Relaxed point defects in BiNbO4 (Cmc21)

Each is one defect in a periodic cell, named by the atoms that it adds and removes. Nearby atoms may have rearranged, and its site needn't be the most stable one. Unless it was free, the lattice is the bulk crystal's, which may come from another functional.

One O vacancy (Bi8Nb8O31, charge +2), loosely relaxed in r2SCAN:
47
Lattice="-5.8723 -7.5509 0 -1.9574 7.5509 5.6441 -1.9574 7.5509 -5.6441" pbc="T T T"
O -4.11 4.602 -4.142
O -6.054 2.553 -3.803
O -3.799 7.302 -3.67
O -5.911 -0.325 -3.597
Bi -1.993 4.692 -2.815
Bi -5.949 4.622 -2.704
Nb -5.656 1.175 -2.502
Nb -4.094 8.773 -2.52
O -3.852 1.248 -2.198
O -1.952 3.015 -1.275
O -3.782 10.445 -1.316
O -5.876 -2.639 -1.216
O -5.913 2.902 -1.246
O -7.783 4.831 -1.076
O -3.959 4.843 -1.131
O -6.402 0.318 -0.905
O -3.548 7.797 -0.902
O -1.631 0.339 -0.825
O -8.052 7.838 -0.846
Bi -5.866 -4.64 0.007
Bi -5.864 10.534 0.03
O -3.924 -1.142 0.082
Bi -3.867 2.928 0.053
Nb -6.014 -1.253 0.166
Nb -2.044 -1.202 0.202
Bi -7.775 2.878 0.16
Nb -7.962 6.297 0.243
Nb -3.992 6.296 0.222
O -5.868 6.305 0.327
O -1.962 5.98 0.502
O -3.919 13.5 0.512
O -5.773 -2.95 1.462
O -3.881 4.577 1.548
O -7.782 4.546 1.607
O -1.834 2.629 1.748
O -5.76 2.697 1.707
O -4.052 10.28 1.712
O -5.809 -0.26 1.943
O -3.867 7.294 1.99
Bi -1.93 4.646 2.829
Bi -5.877 4.681 2.912
Nb -5.938 1.235 3.031
O -7.812 1.633 3.042
Nb -3.825 8.814 3.058
O -3.936 1.316 3.367
O -5.845 3.015 4.383
O -3.797 4.872 4.479

One interstitial O atom (Bi8Nb8O33, charge -2), loosely relaxed in r2SCAN:
49
Lattice="-5.8723 -7.5509 0 -1.9574 7.5509 5.6441 -1.9574 7.5509 -5.6441" pbc="T T T"
O -3.936 4.658 -4.116
O -5.836 2.891 -3.928
O -4.01 7.294 -3.665
O -6.148 -0.732 -3.222
Nb -5.73 1.183 -2.781
Bi -1.868 4.724 -2.837
Bi -5.912 4.734 -2.693
O -7.769 1.397 -2.623
Nb -3.813 8.823 -2.614
O -3.901 1.416 -2.202
O -5.883 2.959 -1.356
O -1.935 3.023 -1.264
O -3.832 10.538 -1.311
O -5.912 -2.711 -1.136
O -7.771 4.876 -1.08
O -3.945 4.863 -1.115
O -8.064 7.56 -1.081
O -5.94 0.337 -0.888
O -1.769 0.373 -0.757
O -3.906 7.836 -0.813
Bi -7.772 2.931 -0.014
Bi -3.923 2.881 -0.014
Bi -5.915 -4.592 0.073
Nb -5.762 -1.186 0.145
O -3.874 -1.364 0.195
Nb -1.828 -1.294 0.191
Bi -5.985 10.337 0.21
Nb -3.817 6.296 0.273
O -1.948 6.165 0.392
O -5.851 5.903 0.512
Nb -7.691 6.453 0.481
O -3.858 13.628 0.457
O -6.923 8.309 1.022
O -5.86 -2.919 1.546
O -7.843 4.494 1.55
O -5.789 2.71 1.648
O -3.83 4.558 1.576
O -1.957 2.702 1.669
O -4.052 10.228 1.703
O -5.793 -0.203 1.86
O -3.993 7.253 2.046
Bi -5.772 4.615 2.799
Bi -1.891 4.689 2.958
Nb -5.789 1.229 3.096
O -7.824 1.519 3.058
Nb -3.835 8.825 3.093
O -3.904 1.418 3.318
O -5.879 2.941 4.392
O -3.862 4.973 4.383

One interstitial Nb atom (Bi8Nb9O32, charge +5), loosely relaxed in r2SCAN:
49
Lattice="-5.8723 -7.5509 0 -1.9574 7.5509 5.6441 -1.9574 7.5509 -5.6441" pbc="T T T"
O -1.95 6.342 -4.852
O -3.624 4.45 -4.156
O -5.851 2.534 -4.013
O -5.689 -0.452 -3.473
O -4.047 7.128 -3.473
Bi -5.654 4.558 -2.916
Nb -5.797 1.177 -2.596
Nb -3.94 8.757 -2.589
O -3.892 1.51 -2.353
O -7.84 1.21 -2.266
Bi -2.011 5.258 -2.191
O -1.97 3.208 -1.37
O -5.979 2.988 -1.315
O -5.797 -2.595 -1.231
O -4.045 4.91 -1.209
O -3.957 10.547 -1.205
O -8.368 5.094 -1.02
O -1.912 0.603 -0.703
O -4.153 7.937 -0.679
O -7.777 8.061 -0.658
O -5.873 0.445 -0.628
Bi -5.915 -4.686 -0.128
Bi -7.465 1.964 -0.086
Bi -3.905 2.905 -0.068
Bi -6.215 9.668 -0.145
O -2.013 6.136 0.013
Nb -1.909 -0.979 0.221
Nb -5.712 -1.332 0.275
Nb -3.938 6.345 0.332
Nb -7.775 6.377 0.255
O -3.829 -1.415 0.373
O -5.936 5.99 0.387
Nb -3.929 11.776 0.386
O -5.866 -2.951 1.443
O -3.9 9.997 1.4
O -8.145 4.489 1.462
O -3.948 4.56 1.497
O -5.943 2.587 1.574
O -1.938 2.573 1.702
O -6.153 -0.338 2.009
O -3.836 7.244 2.084
Bi -6.009 4.59 2.653
Bi -1.973 4.642 2.72
Nb -5.943 1.218 2.994
Nb -3.908 8.935 2.986
O -3.998 1.419 3.278
O -7.838 1.586 3.337
O -5.821 3.068 4.319
O -3.391 5.16 4.644

One interstitial Bi atom (Bi9Nb8O32, charge +5), loosely relaxed in r2SCAN:
49
Lattice="-5.8723 -7.5509 0 -1.9574 7.5509 5.6441 -1.9574 7.5509 -5.6441" pbc="T T T"
O -3.777 4.483 -4.238
O -6.046 2.624 -3.908
O -5.747 -0.207 -3.733
O -3.947 7.17 -3.531
Bi -5.864 4.619 -2.847
Bi -1.943 4.582 -2.787
O -3.899 1.432 -2.664
Nb -5.983 1.251 -2.459
Nb -3.935 8.739 -2.485
O -7.863 1.231 -2.082
O -7.808 4.889 -1.378
O -5.872 -2.608 -1.265
O -5.776 2.979 -1.264
O -2.006 2.964 -1.264
O -3.841 4.902 -1.345
O -3.916 10.6 -1.17
O -5.55 0.389 -0.702
O -7.485 7.859 -0.693
O -2.321 0.493 -0.624
O -4.153 7.835 -0.646
Bi -5.879 10.829 -0.334
Bi -3.901 2.624 -0.013
Nb -7.996 6.107 0.05
Bi -5.812 -4.711 0.143
Nb -5.764 -1.296 0.145
Nb -3.737 6.028 0.134
Bi -7.8 2.717 0.164
O -3.972 13.851 0.168
Nb -2.041 -1.105 0.277
O -1.886 6.234 0.38
O -3.871 -1.677 0.46
O -5.854 6.089 0.487
Bi -5.827 8.167 0.915
O -3.885 4.459 1.397
O -7.863 4.601 1.369
O -5.894 -2.967 1.467
O -6.036 2.62 1.77
O -1.798 2.567 1.79
O -3.622 10.103 1.793
O -5.714 -0.313 2.025
O -4.044 7.281 1.991
Bi -5.901 4.701 2.702
Bi -1.866 4.636 2.759
Nb -5.784 1.168 3.093
Nb -3.71 8.766 3.202
O -3.887 1.666 3.32
O -7.737 1.098 3.568
O -3.932 5.114 4.318
O -5.853 3.071 4.434

One interstitial Bi atom (Bi9Nb8O32, charge +3), loosely relaxed in r2SCAN:
49
Lattice="-5.8723 -7.5509 0 -1.9574 7.5509 5.6441 -1.9574 7.5509 -5.6441" pbc="T T T"
O -3.912 4.654 -4.189
O -5.948 2.595 -3.869
O -5.734 -0.305 -3.635
O -4.005 7.249 -3.523
Bi -1.992 4.593 -2.874
Bi -5.898 4.625 -2.846
Nb -5.937 1.218 -2.486
Nb -3.904 8.844 -2.524
O -3.949 1.41 -2.301
O -7.858 1.206 -2.189
O -7.877 5.156 -1.533
O -5.908 -2.517 -1.28
O -1.92 3.035 -1.283
O -3.859 4.822 -1.322
O -3.743 10.642 -1.289
O -5.993 3.053 -1.192
O -4.089 7.841 -0.653
O -7.677 7.912 -0.663
O -5.861 0.494 -0.579
O -2.015 0.588 -0.555
Bi -5.832 10.906 -0.353
Bi -3.94 2.696 -0.052
Bi -5.837 -4.696 -0.01
Nb -3.793 6.05 0.12
Nb -7.985 6.068 0.059
Nb -5.818 -1.255 0.152
Bi -7.73 2.47 0.172
O -3.906 -1.442 0.333
Nb -2.024 -1.08 0.308
O -5.892 6.084 0.345
O -3.958 13.744 0.349
O -1.945 6.184 0.461
Bi -5.863 8.192 0.864
O -7.85 4.434 1.27
O -5.845 -2.995 1.411
O -3.95 4.49 1.401
O -5.915 2.568 1.669
O -1.883 2.599 1.682
O -3.931 10.109 1.758
O -4.118 7.257 2.026
O -5.731 -0.341 2.069
Bi -5.932 4.661 2.668
Bi -1.855 4.671 2.711
Nb -5.771 1.172 3.116
Nb -3.798 8.772 3.191
O -7.785 1.226 3.305
O -3.889 1.625 3.353
O -5.93 3.105 4.297
O -3.905 5.228 4.304

One interstitial Bi atom (Bi9Nb8O32, charge +4, atomic moments summing to 0.9 μB), loosely relaxed in r2SCAN:
49
Lattice="-5.8723 -7.5509 0 -1.9574 7.5509 5.6441 -1.9574 7.5509 -5.6441" pbc="T T T"
O -3.901 4.567 -4.22
O -6.016 2.598 -3.874
O -5.722 -0.277 -3.652
O -4.019 7.195 -3.513
Bi -5.919 4.627 -2.851
Bi -1.971 4.592 -2.864
Nb -5.951 1.231 -2.481
Nb -3.913 8.797 -2.518
O -3.956 1.461 -2.365
O -7.876 1.233 -2.15
O -7.894 5.118 -1.534
O -5.908 -2.52 -1.304
O -1.929 3.03 -1.284
O -3.852 4.836 -1.333
O -5.975 3.062 -1.196
O -3.811 10.635 -1.238
O -4.104 7.841 -0.65
O -7.658 7.904 -0.663
O -5.821 0.491 -0.591
O -2.08 0.578 -0.57
Bi -5.832 10.92 -0.383
Bi -3.943 2.697 -0.103
Bi -5.84 -4.711 0.043
Nb -7.999 6.059 0.045
Nb -5.809 -1.265 0.131
Nb -3.779 6.048 0.114
Bi -7.715 2.484 0.199
O -3.897 -1.498 0.325
Nb -2.029 -1.066 0.294
O -5.895 6.097 0.358
O -3.969 13.756 0.352
O -1.937 6.208 0.467
Bi -5.873 8.198 0.852
O -7.839 4.462 1.278
O -5.861 -2.983 1.403
O -3.951 4.493 1.389
O -5.938 2.583 1.714
O -1.855 2.577 1.716
O -3.859 10.111 1.752
O -4.148 7.273 2.019
O -5.681 -0.336 2.058
Bi -5.919 4.686 2.654
Bi -1.873 4.669 2.689
Nb -5.769 1.156 3.108
Nb -3.784 8.789 3.18
O -7.77 1.209 3.345
O -3.885 1.658 3.398
O -3.888 5.219 4.285
O -5.876 3.124 4.367

O in place of one Nb atom (Bi8Nb7O33, charge -1), loosely relaxed in r2SCAN:
48
Lattice="-5.8723 -7.5509 0 -1.9574 7.5509 5.6441 -1.9574 7.5509 -5.6441" pbc="T T T"
O -1.942 6.188 -4.807
O -5.71 2.561 -4.153
O -3.859 4.544 -4.059
O -5.504 -0.252 -3.552
O -4.222 7.217 -3.58
Bi -6.101 5.273 -3.235
O -7.809 1.348 -2.901
Bi -2.053 4.638 -2.791
Nb -5.854 1.407 -2.678
Nb -3.98 8.806 -2.552
O -3.906 1.555 -2.125
O -6.019 -1.803 -1.441
O -1.651 2.99 -1.294
O -3.782 10.413 -1.297
O -6.007 2.81 -1.198
O -3.771 4.831 -1.125
O -7.992 4.91 -0.971
O -3.493 7.787 -0.875
O -1.804 0.324 -0.772
O -6.147 0.27 -0.671
O -8.097 7.935 -0.658
O -6.006 -1.033 -0.403
Bi -3.984 2.889 -0.051
Bi -5.882 10.471 -0.03
Bi -7.865 2.934 0.069
O -5.87 6.206 0.126
Nb -3.828 6.305 0.242
Bi -5.877 -5.06 0.312
Nb -1.865 -1.271 0.253
Nb -7.757 6.358 0.341
O -3.753 -1.703 0.387
O -2.09 6.036 0.856
O -5.857 -3.284 1.529
O -4.082 4.558 1.546
O -2.105 2.633 1.63
O -7.754 4.569 1.702
O -3.997 10.229 1.696
O -5.763 2.576 1.756
O -4.282 7.314 1.982
O -5.507 -0.499 2.349
Bi -1.875 4.68 2.624
O -7.844 1.107 2.91
Bi -5.843 4.614 2.909
Nb -5.914 1.138 3.087
Nb -3.934 8.8 3.064
O -3.914 1.435 3.555
O -6.075 3.006 4.406
O -3.758 4.874 4.494

O in place of one Nb atom (Bi8Nb7O33, charge -2, atomic moments summing to 0.9 μB), loosely relaxed in r2SCAN:
48
Lattice="-5.8723 -7.5509 0 -1.9574 7.5509 5.6441 -1.9574 7.5509 -5.6441" pbc="T T T"
O -5.728 2.548 -4.151
O -3.874 4.514 -4.073
O -5.518 -0.259 -3.559
O -4.171 7.184 -3.567
Bi -6.099 5.233 -3.247
O -7.813 1.353 -2.896
Bi -2.044 4.664 -2.799
Nb -5.871 1.373 -2.658
Nb -3.994 8.784 -2.542
O -3.901 1.612 -2.174
O -6.011 -1.785 -1.392
O -1.618 2.971 -1.301
O -3.779 10.402 -1.301
O -5.998 2.88 -1.227
O -3.734 4.832 -1.082
O -7.997 4.914 -1.021
O -3.514 7.782 -0.864
O -1.808 0.307 -0.785
O -6.114 0.383 -0.692
O -8.102 7.944 -0.655
O -5.974 -0.958 -0.367
Bi -4.016 2.885 -0.036
Bi -5.896 10.462 0.019
Bi -7.841 2.915 0.055
O -5.874 6.229 0.109
Nb -1.876 -1.288 0.24
Bi -5.884 -5.084 0.307
Nb -7.753 6.338 0.314
Nb -3.805 6.299 0.284
O -3.745 -1.678 0.395
O -3.892 13.709 0.793
O -2.106 6.135 0.967
O -5.875 -3.29 1.514
O -4.089 4.541 1.545
O -2.112 2.606 1.629
O -7.715 4.562 1.634
O -5.763 2.56 1.744
O -3.973 10.222 1.666
O -4.33 7.308 2.012
O -5.497 -0.516 2.382
Bi -1.889 4.651 2.655
O -7.847 1.092 2.885
Bi -5.86 4.635 2.927
Nb -5.927 1.131 3.083
Nb -3.945 8.819 3.057
O -3.915 1.422 3.534
O -6.093 2.995 4.397
O -3.762 4.85 4.49

O in place of one Bi atom (Bi7Nb8O33, charge -1), loosely relaxed in r2SCAN:
48
Lattice="-5.8723 -7.5509 0 -1.9574 7.5509 5.6441 -1.9574 7.5509 -5.6441" pbc="T T T"
O -3.96 4.592 -4.071
O -5.833 2.707 -3.806
O -6.022 -0.358 -3.579
O -3.678 7.215 -3.607
Bi -2.015 4.678 -2.843
Bi -5.825 4.648 -2.652
Nb -5.799 1.255 -2.575
Nb -3.815 8.817 -2.598
O -3.921 1.205 -2.452
O -7.831 1.431 -2.163
O -2.102 2.984 -1.473
O -5.793 3.008 -1.212
O -4.03 10.52 -1.22
O -7.815 4.784 -1.133
O -3.973 4.924 -1.131
O -5.853 -2.692 -0.898
O -1.769 0.348 -0.817
O -7.809 7.8 -0.81
O -4.209 7.907 -0.779
O -5.826 0.496 -0.653
O -5.886 -3.729 0.132
Bi -7.776 2.835 0.069
Bi -3.836 2.918 0.055
Bi -5.877 10.453 0.14
Nb -1.98 -1.187 0.235
O -2.007 6.346 0.244
Nb -7.873 6.272 0.269
Nb -3.943 6.391 0.275
O -3.881 -1.208 0.391
Nb -5.906 -1.029 0.406
O -3.901 13.495 0.375
O -5.931 5.969 0.539
O -5.89 -2.961 1.374
O -5.815 2.717 1.566
O -7.858 4.484 1.62
O -3.854 4.583 1.561
O -4.016 10.242 1.577
O -1.975 2.71 1.813
O -4.001 7.219 2.048
O -5.959 -0.496 2.181
Bi -5.843 4.67 2.714
O -7.795 1.389 2.827
O -3.921 1.19 2.93
Bi -2.044 4.627 3.004
Nb -5.78 1.361 3.127
Nb -3.795 8.876 3.069
O -5.741 2.93 4.208
O -3.918 4.908 4.51

O in place of one Bi atom (Bi7Nb8O33, charge -3), loosely relaxed in r2SCAN:
48
Lattice="-5.8723 -7.5509 0 -1.9574 7.5509 5.6441 -1.9574 7.5509 -5.6441" pbc="T T T"
O -4.022 4.582 -4.164
O -5.872 -0.282 -3.741
O -5.723 2.686 -3.718
O -3.9 7.243 -3.627
Bi -1.885 4.651 -2.813
Bi -5.745 4.596 -2.621
Nb -5.792 1.137 -2.485
Nb -3.859 8.818 -2.548
O -7.833 1.51 -2.357
O -3.897 1.207 -2.251
O -5.965 -2.191 -1.659
O -1.931 2.946 -1.433
O -7.855 4.735 -1.174
O -3.984 10.516 -1.175
O -5.803 2.977 -1.138
O -3.824 4.855 -1.114
O -8.036 7.698 -0.946
O -1.725 0.276 -0.82
O -6.064 0.329 -0.737
O -3.794 7.874 -0.724
Bi -7.798 2.74 0.023
Bi -3.823 2.912 0.092
Bi -6.07 10.429 0.076
Nb -5.922 -1.462 0.201
O -3.912 -1.353 0.164
Nb -1.993 -1.237 0.236
O -5.902 6.106 0.188
Nb -7.874 6.227 0.171
Nb -3.928 6.329 0.345
O -5.862 -3.447 0.448
O -3.925 13.495 0.403
O -1.97 6.115 0.547
O -7.815 4.432 1.497
O -3.944 4.565 1.539
O -5.763 2.648 1.602
O -4.045 10.148 1.589
O -5.837 -2.911 1.806
O -2.102 2.722 1.847
O -5.659 -0.239 1.87
O -4.125 7.167 2.076
O -7.817 1.267 2.791
Bi -5.975 4.637 2.922
Nb -5.807 1.236 2.986
Bi -2.09 4.624 3.015
Nb -3.819 8.873 3.064
O -3.89 1.257 3.391
O -5.894 2.947 4.247
O -3.939 4.839 4.474

O in place of one Bi atom (Bi7Nb8O33, charge -2, atomic moments summing to 0.9 μB), loosely relaxed in r2SCAN:
48
Lattice="-5.8723 -7.5509 0 -1.9574 7.5509 5.6441 -1.9574 7.5509 -5.6441" pbc="T T T"
O -4.042 4.578 -4.159
O -5.841 -0.254 -3.766
O -5.727 2.702 -3.716
O -4.002 7.232 -3.626
Bi -1.904 4.647 -2.839
Nb -5.759 1.177 -2.527
Bi -5.679 4.645 -2.536
Nb -3.836 8.806 -2.534
O -7.829 1.45 -2.4
O -3.89 1.196 -2.223
O -5.974 -2.12 -1.684
O -1.888 2.969 -1.403
O -7.86 4.744 -1.154
O -3.866 4.841 -1.156
O -3.98 10.499 -1.179
O -5.804 2.98 -1.138
O -8.096 7.692 -0.96
O -1.731 0.279 -0.792
O -6.082 0.392 -0.701
O -3.751 7.859 -0.721
Bi -7.795 2.761 0.047
O -3.932 -1.454 0.082
Nb -5.953 -1.335 0.111
Bi -3.81 2.893 0.101
Bi -6.068 10.405 0.075
O -5.898 6.132 0.175
Nb -7.906 6.24 0.161
Nb -2.019 -1.238 0.251
Nb -3.961 6.341 0.363
O -5.829 -3.564 0.49
O -1.955 6.002 0.466
O -3.948 13.487 0.451
O -7.809 4.439 1.512
O -3.936 4.565 1.531
O -5.749 2.638 1.612
O -4.052 10.16 1.613
O -5.82 -2.946 1.684
O -5.62 -0.249 1.864
O -2.109 2.709 1.857
O -4.07 7.179 2.07
O -7.804 1.272 2.782
Bi -5.996 4.653 2.947
Nb -5.768 1.229 2.987
Bi -2.147 4.625 3.058
Nb -3.78 8.902 3.099
O -3.901 1.278 3.47
O -5.929 2.964 4.269
O -3.9 4.827 4.452

Nb in place of one O atom (Bi8Nb9O31, charge +1), loosely relaxed in r2SCAN:
48
Lattice="-5.8723 -7.5509 0 -1.9574 7.5509 5.6441 -1.9574 7.5509 -5.6441" pbc="T T T"
O -3.987 4.563 -4.09
O -6.231 2.411 -3.949
O -5.86 -0.482 -3.567
O -3.671 7.166 -3.593
Bi -2.026 4.688 -2.883
Bi -5.803 5.42 -2.833
Nb -7.808 3.389 -2.682
Nb -5.882 1.116 -2.603
Nb -4.004 8.765 -2.575
O -3.986 1.511 -2.363
O -7.816 1.324 -2.113
O -1.933 3.024 -1.394
O -7.831 5.036 -1.382
O -3.831 10.522 -1.354
O -5.807 -2.521 -1.154
O -6.072 3 -1.213
O -3.887 4.885 -1.159
O -1.876 0.365 -0.829
O -4.032 7.844 -0.755
O -7.798 7.876 -0.756
O -5.79 0.382 -0.643
Bi -4.093 2.917 -0.097
Bi -5.887 -4.57 -0.027
Bi -5.745 10.535 -0.05
Nb -1.912 -1.183 0.236
Nb -7.836 6.161 0.185
Nb -3.973 6.282 0.246
Nb -5.859 -1.218 0.254
Bi -7.737 2.448 0.392
O -5.877 5.936 0.433
O -3.891 13.551 0.38
O -3.871 -1.306 0.578
O -1.953 6.24 0.551
O -7.838 4.399 1.417
O -5.807 2.616 1.58
O -3.812 4.538 1.566
O -4.041 10.236 1.596
O -1.512 2.432 1.684
O -4.131 7.257 2.03
O -5.827 -0.533 2.199
Bi -5.818 4.627 2.74
O -7.85 1.372 2.798
Bi -2.037 5.375 2.814
O -3.929 1.328 2.979
Nb -4.004 8.855 3.038
Nb -5.929 1.194 3.15
O -5.822 2.941 4.212
O -3.956 4.925 4.509

Nb in place of one O atom (Bi8Nb9O31, charge +3), loosely relaxed in r2SCAN:
48
Lattice="-5.8723 -7.5509 0 -1.9574 7.5509 5.6441 -1.9574 7.5509 -5.6441" pbc="T T T"
O -4.012 4.511 -4.118
O -6.403 2.403 -3.964
O -5.882 -0.515 -3.554
O -3.769 7.099 -3.58
Bi -2.039 4.705 -2.896
Bi -5.768 5.368 -2.888
Nb -5.92 1.113 -2.661
Nb -3.943 8.696 -2.612
O -4.01 1.536 -2.456
Nb -7.843 3.32 -2.462
O -7.825 1.208 -2.059
O -1.976 3.01 -1.399
O -6.102 3.096 -1.364
O -7.843 5.089 -1.388
O -3.717 10.554 -1.343
O -3.911 4.956 -1.196
O -5.875 -2.587 -1.015
O -1.82 0.362 -0.82
O -7.886 7.864 -0.75
O -5.712 0.471 -0.679
O -4.089 7.907 -0.738
Bi -5.914 -4.686 -0.207
Bi -4.124 2.979 -0.122
Bi -5.7 10.493 -0.081
Nb -1.875 -1.249 0.185
Nb -5.818 -1.115 0.217
Nb -7.795 6.159 0.219
Nb -3.933 6.325 0.224
O -5.879 5.963 0.437
O -3.911 13.516 0.44
O -3.873 -1.342 0.543
O -1.946 6.318 0.541
Bi -7.821 2.379 0.648
O -7.836 4.403 1.469
O -3.796 4.555 1.524
O -5.776 2.636 1.597
O -4.018 10.221 1.594
O -1.385 2.412 1.709
O -4.121 7.245 2.04
O -5.841 -0.499 2.155
Bi -5.751 4.632 2.738
O -7.83 1.459 2.814
Bi -1.993 5.446 2.77
O -3.892 1.403 3.049
Nb -4.069 8.807 3.073
Nb -5.844 1.187 3.161
O -5.857 2.933 4.243
O -3.933 4.894 4.463

Nb in place of one O atom (Bi8Nb9O31, charge +5), loosely relaxed in r2SCAN:
48
Lattice="-5.8723 -7.5509 0 -1.9574 7.5509 5.6441 -1.9574 7.5509 -5.6441" pbc="T T T"
O -4.115 4.554 -4.146
O -6.485 2.222 -3.863
O -6.095 -0.673 -3.506
O -3.813 7.103 -3.52
Bi -5.65 5.611 -2.982
Bi -1.915 4.711 -2.936
Nb -5.884 0.942 -2.591
Nb -7.736 3.293 -2.498
Nb -3.944 8.756 -2.502
O -3.99 1.275 -2.363
O -6.157 2.853 -1.362
O -2.047 2.991 -1.366
O -7.662 5.04 -1.347
O -3.46 10.477 -1.313
O -5.908 -2.619 -1.219
O -4.071 4.964 -1.157
O -6.241 0.272 -0.758
O -1.61 0.416 -0.78
O -3.566 7.839 -0.777
O -8.026 7.858 -0.763
Bi -5.879 -4.72 -0.128
Bi -4.116 2.98 -0.111
Bi -5.847 10.596 -0.096
Nb -5.92 -1.305 0.198
Nb -1.901 -1.138 0.185
Nb -7.878 6.181 0.168
Nb -4.002 6.323 0.244
O -3.863 -1.174 0.388
O -3.933 13.405 0.386
O -5.894 6.351 0.477
Bi -7.791 2.325 0.615
O -1.94 6.018 0.625
O -7.814 4.354 1.447
O -5.582 -3.012 1.508
O -3.875 4.555 1.528
O -4.035 10.155 1.612
O -5.733 2.632 1.658
O -1.383 2.483 1.839
O -5.751 -0.355 2.09
O -3.794 7.095 2.211
Bi -5.926 4.644 2.805
Bi -2.328 5.484 2.785
O -7.805 1.534 2.934
Nb -5.866 1.204 3.141
Nb -4.029 8.882 3.086
O -3.842 1.472 3.369
O -5.847 3.012 4.365
O -3.922 4.984 4.404

Nb in place of one O atom (Bi8Nb9O31, charge +7), loosely relaxed in r2SCAN:
48
Lattice="-5.8723 -7.5509 0 -1.9574 7.5509 5.6441 -1.9574 7.5509 -5.6441" pbc="T T T"
O -4.028 4.577 -4.104
O -3.939 7.273 -3.657
O -5.739 -0.686 -3.482
O -7.542 1.533 -3.176
Bi -1.985 4.682 -2.903
Bi -5.525 5.71 -2.933
O -4.056 1.464 -2.723
Nb -3.963 8.884 -2.59
Nb -5.874 0.864 -2.456
Nb -7.761 3.482 -2.391
O -6.117 2.882 -1.507
O -2.047 2.925 -1.364
O -7.701 5.15 -1.405
O -3.925 4.992 -1.267
O -3.307 10.411 -1.191
O -5.885 -2.765 -1.134
O -3.375 7.863 -0.988
O -1.726 0.322 -0.928
O -6.015 0.219 -0.714
O -8.127 7.918 -0.662
Bi -5.947 -4.842 -0.201
Bi -4.094 3.07 -0.103
Bi -5.844 10.537 -0.041
Nb -1.876 -1.195 0.135
Nb -3.973 6.447 0.109
O -5.829 6.557 0.072
Nb -7.855 6.253 0.221
Nb -5.852 -1.443 0.273
O -3.83 -1.297 0.371
O -3.892 13.515 0.498
O -1.875 5.961 0.559
Bi -7.763 2.319 0.704
O -7.678 4.392 1.363
O -4.044 4.699 1.4
O -5.386 -3.143 1.566
O -3.933 10.219 1.606
O -5.655 2.587 1.781
O -1.741 3.014 2.025
O -3.765 7.209 2.013
O -5.729 -0.413 2.128
Bi -2.407 5.364 2.659
Bi -5.964 4.594 2.872
O -7.804 1.555 3.004
Nb -4.099 8.847 3.019
Nb -5.888 1.154 3.171
O -3.808 1.382 3.471
O -3.843 4.871 4.426
O -5.867 2.938 4.464

Nb in place of one O atom (Bi8Nb9O31, charge +2, atomic moments summing to 0.9 μB), loosely relaxed in r2SCAN:
48
Lattice="-5.8723 -7.5509 0 -1.9574 7.5509 5.6441 -1.9574 7.5509 -5.6441" pbc="T T T"
O -4.002 4.528 -4.106
O -6.278 2.396 -3.943
O -5.854 -0.507 -3.562
O -3.721 7.119 -3.576
Bi -2.036 4.695 -2.896
Bi -5.772 5.417 -2.862
Nb -5.891 1.098 -2.622
Nb -7.819 3.35 -2.614
Nb -3.976 8.725 -2.588
O -3.986 1.523 -2.378
O -7.813 1.255 -2.093
O -1.933 3.019 -1.393
O -7.84 5.064 -1.399
O -3.766 10.531 -1.353
O -6.107 3.039 -1.259
O -3.896 4.917 -1.18
O -5.836 -2.518 -1.11
O -1.832 0.36 -0.821
O -7.847 7.87 -0.751
O -4.061 7.873 -0.739
O -5.75 0.45 -0.637
Bi -5.904 -4.566 -0.095
Bi -4.121 2.943 -0.121
Bi -5.717 10.514 -0.07
Nb -1.902 -1.211 0.215
Nb -5.853 -1.148 0.24
Nb -7.831 6.159 0.189
Nb -3.968 6.298 0.238
O -5.882 5.943 0.434
O -3.899 13.528 0.424
Bi -7.774 2.419 0.483
O -1.951 6.278 0.542
O -3.87 -1.321 0.558
O -7.834 4.393 1.435
O -3.81 4.544 1.546
O -5.796 2.623 1.587
O -4.025 10.223 1.597
O -1.464 2.397 1.692
O -4.128 7.253 2.039
O -5.824 -0.516 2.179
Bi -5.801 4.63 2.731
O -7.834 1.403 2.796
Bi -2.045 5.409 2.798
O -3.913 1.363 3.019
Nb -4.022 8.834 3.055
Nb -5.9 1.196 3.157
O -5.852 2.94 4.23
O -3.938 4.911 4.489

Nb in place of one O atom (Bi8Nb9O31, charge +4, atomic moments summing to 0.9 μB), loosely relaxed in r2SCAN:
48
Lattice="-5.8723 -7.5509 0 -1.9574 7.5509 5.6441 -1.9574 7.5509 -5.6441" pbc="T T T"
O -3.997 4.504 -4.122
O -6.432 2.469 -3.922
O -5.891 -0.517 -3.556
O -3.83 7.069 -3.555
Bi -2.009 4.693 -2.891
Bi -5.678 5.365 -2.892
Nb -5.921 1.108 -2.675
Nb -3.94 8.7 -2.624
O -4.014 1.533 -2.485
Nb -7.848 3.314 -2.392
O -7.826 1.202 -2.07
O -1.983 2.994 -1.397
O -6.106 3.111 -1.373
O -7.859 5.091 -1.381
O -3.715 10.584 -1.376
O -3.921 4.973 -1.213
O -5.89 -2.639 -0.953
O -1.824 0.366 -0.819
O -5.705 0.457 -0.714
O -7.886 7.872 -0.746
O -4.09 7.942 -0.734
Bi -5.911 -4.766 -0.218
Bi -4.116 2.989 -0.12
Bi -5.709 10.498 -0.096
Nb -1.879 -1.245 0.174
Nb -5.818 -1.117 0.206
Nb -7.803 6.16 0.215
Nb -3.944 6.352 0.214
O -5.883 5.984 0.425
O -3.917 13.545 0.444
O -3.879 -1.382 0.546
O -1.95 6.315 0.538
Bi -7.807 2.362 0.682
O -7.832 4.4 1.477
O -3.798 4.561 1.51
O -5.765 2.634 1.602
O -4.014 10.209 1.592
O -1.385 2.445 1.726
O -5.844 -0.498 2.145
O -4.071 7.212 2.058
Bi -5.762 4.625 2.737
Bi -2.043 5.465 2.731
O -7.826 1.463 2.836
O -3.887 1.406 3.052
Nb -4.081 8.81 3.064
Nb -5.83 1.176 3.16
O -5.844 2.934 4.251
O -3.908 4.91 4.447
